Relaxed structures from a DFT study of gaseous WOCl4(NHMe2); name: tetrachloro(dimethylamine)oxotungsten

They can include metastable forms and fragments. An ion may have rearranged or come apart. Learned potentials proposed many of the starting structures.

The neutral form of WOCl4(NHMe2) (2 C, 4 Cl, 7 H, 1 N, 1 O and 1 W atoms, singlet), relaxed in ωB97X-D3(BJ):
16
pbc="F F F"
W -0.83 -0.933 1.485
O -1.513 -1.77 2.758
Cl -0.794 1.159 2.476
Cl -2.796 -0.331 0.422
Cl -0.605 -2.674 0.005
Cl 1.383 -1.195 2.043
C -0.141 -0.053 -1.73
N 0.019 0.469 -0.358
C 1.36 1.063 -0.191
H 0.051 0.738 -2.474
H -1.158 -0.441 -1.864
H 0.571 -0.873 -1.887
H -0.656 1.221 -0.244
H 1.452 1.499 0.811
H 2.117 0.276 -0.302
H 1.539 1.843 -0.949

The cation of WOCl4(NHMe2) (2 C, 4 Cl, 7 H, 1 N, 1 O and 1 W atoms, charge +1, doublet), relaxed in ωB97X-D3(BJ):
16
pbc="F F F"
W 0.083 -2.041 2.478
O -1.548 -2.32 2.432
Cl 0.234 0.274 2.168
Cl 0.697 -2.071 0.22
Cl 0.998 -4.078 2.597
Cl 0.525 -1.627 4.631
C 0.396 0.429 -2.353
N 0.006 0.871 -1.049
C -0.645 2.115 -0.773
H 0.525 1.286 -3.028
H -0.413 -0.22 -2.749
H 1.306 -0.185 -2.279
H 0.197 0.246 -0.254
H 0.117 2.818 -0.377
H -1.085 2.534 -1.687
H -1.393 1.968 0.022

The anion of WOCl4(NHMe2) (2 C, 4 Cl, 7 H, 1 N, 1 O and 1 W atoms, charge -1, doublet), relaxed in ωB97X-D3(BJ):
16
pbc="F F F"
W -0.848 -0.942 1.51
O -1.569 -1.749 2.792
Cl -0.782 1.259 2.458
Cl -2.833 -0.289 0.335
Cl -0.586 -2.741 -0.017
Cl 1.441 -1.207 2.083
C -0.136 -0.055 -1.732
N 0.034 0.465 -0.371
C 1.362 1.061 -0.193
H 0.048 0.733 -2.489
H -1.153 -0.449 -1.847
H 0.571 -0.88 -1.892
H -0.665 1.186 -0.213
H 1.439 1.485 0.815
H 2.124 0.275 -0.293
H 1.553 1.849 -0.947

The neutral form of WOCl3(NHMe2) (2 C, 3 Cl, 7 H, 1 N, 1 O and 1 W atoms, doublet), relaxed in ωB97X-D3(BJ):
15
pbc="F F F"
W -0.555 -0.547 -1.62
O -1.447 0.791 -2.077
Cl -0.502 -1.895 -3.489
Cl -1.886 -2.107 -0.522
Cl 1.722 -0.172 -1.824
C 0.673 -0.719 1.285
N -0.247 0.129 0.491
C 0.11 1.562 0.596
H 0.357 -1.767 1.21
H 0.66 -0.408 2.342
H 1.688 -0.612 0.884
H -1.178 -0.002 0.882
H -0.647 2.162 0.075
H 0.169 1.866 1.653
H 1.083 1.719 0.114

The cation of WOCl3(NHMe2) (2 C, 3 Cl, 7 H, 1 N, 1 O and 1 W atoms, charge +1, singlet), relaxed in ωB97X-D3(BJ):
15
pbc="F F F"
W -0.494 -0.697 -1.628
O -1.414 0.615 -2.052
Cl -0.474 -1.945 -3.463
Cl -1.751 -2.159 -0.472
Cl 1.677 -0.175 -1.746
C 0.66 -0.654 1.343
N -0.244 0.125 0.451
C 0.081 1.581 0.499
H 0.378 -1.715 1.33
H 0.584 -0.272 2.371
H 1.694 -0.541 0.993
H -1.183 0.027 0.835
H -0.644 2.14 -0.107
H 0.039 1.928 1.541
H 1.092 1.742 0.106

The anion of WOCl3(NHMe2) (2 C, 3 Cl, 7 H, 1 N, 1 O and 1 W atoms, charge -1, singlet), relaxed in ωB97X-D3(BJ):
15
pbc="F F F"
W -0.57 -0.481 -1.614
O -1.427 0.88 -2.134
Cl -0.429 -2.02 -3.455
Cl -1.987 -2.068 -0.472
Cl 1.815 -0.192 -1.849
C 0.683 -0.718 1.253
N -0.266 0.136 0.518
C 0.084 1.559 0.628
H 0.357 -1.763 1.17
H 0.725 -0.432 2.32
H 1.677 -0.612 0.799
H -1.188 -0.032 0.917
H -0.688 2.155 0.124
H 0.175 1.871 1.685
H 1.039 1.717 0.109
